Relaxed surfaces of CaMg5Bi4 (P-3m1)

Miller indices refer to the conventional cell with roughly a = 4.7 Å, c = 15.1 Å. A slab's termination, or an adsorbate's site, needn't be the most stable one. Unless it was free, the lattice is the bulk crystal's, which may come from another functional.

A (0001) slab (8 Bi, 2 Ca and 10 Mg atoms), relaxed in r2SCAN+rVV10:
20
Lattice="4.69 0 0 0 8.1233 0 0 0 30.055" pbc="T T F"
Mg 0 8.059 8.624
Bi 2.345 1.461 9.092
Bi 0 5.352 9.078
Mg 0 2.815 10.243
Mg 2.345 6.624 10.216
Mg 2.345 1.3 12.125
Mg 0 5.479 12.114
Bi 0 2.715 13.136
Bi 2.345 6.768 13.216
Ca 0 0 15.036
Ca 2.345 4.061 15.019
Bi 0 5.417 16.839
Bi 2.345 1.347 16.919
Mg 0 2.762 17.93
Mg 2.345 6.706 17.941
Mg 2.345 1.246 19.812
Mg 0 5.561 19.839
Bi 0 2.601 20.963
Bi 2.345 6.833 20.977
Mg 2.345 4.126 21.431

A (0001) slab (4 Bi, 1 Ca and 5 Mg atoms), relaxed in r2SCAN+rVV10 with the first 4 atoms held:
10
Lattice="4.69 0 0 -2.345 4.0617 0 0 0 28.1213" pbc="T T F"
Bi 2.345 1.354 12.251
Mg 0 2.708 13.28
Mg 2.345 1.354 15.214
Bi 0 2.708 16.275
Mg 2.345 1.354 7.745
Bi 0 2.708 8.431
Ca 0 0 10.401
Mg 0 0 17.9
Bi 2.345 1.354 19.661
Mg 0 2.708 20.37

A (10-12) slab (12 Bi, 3 Ca and 15 Mg atoms), relaxed in r2SCAN+rVV10:
30
Lattice="4.69 0 0 0 17.0892 0 0 0 24.3658" pbc="T T F"
Mg 2.345 8.249 7.86
Mg 0 17.046 7.864
Bi 2.345 15.473 8.107
Bi 0 6.657 8.166
Ca 0 13.184 8.695
Bi 2.345 10.948 8.752
Bi 0 2.639 8.896
Mg 2.345 4.653 8.969
Mg 2.345 1.104 9.67
Mg 0 9.474 9.654
Mg 2.345 15.117 11.041
Mg 0 6.447 11.087
Bi 0 13.578 11.84
Bi 2.345 4.886 11.878
Mg 0 2.752 12.183
Ca 2.345 11.297 12.183
Bi 2.345 0.619 12.488
Bi 0 9.017 12.526
Mg 2.345 7.477 13.325
Mg 0 16.147 13.279
Mg 2.345 4.401 14.696
Mg 0 13.12 14.712
Mg 2.345 0.852 15.397
Bi 0 2.866 15.47
Bi 2.345 11.647 15.614
Ca 0 9.41 15.671
Bi 0 15.937 16.2
Bi 2.345 7.121 16.259
Mg 0 5.548 16.501
Mg 2.345 14.345 16.506
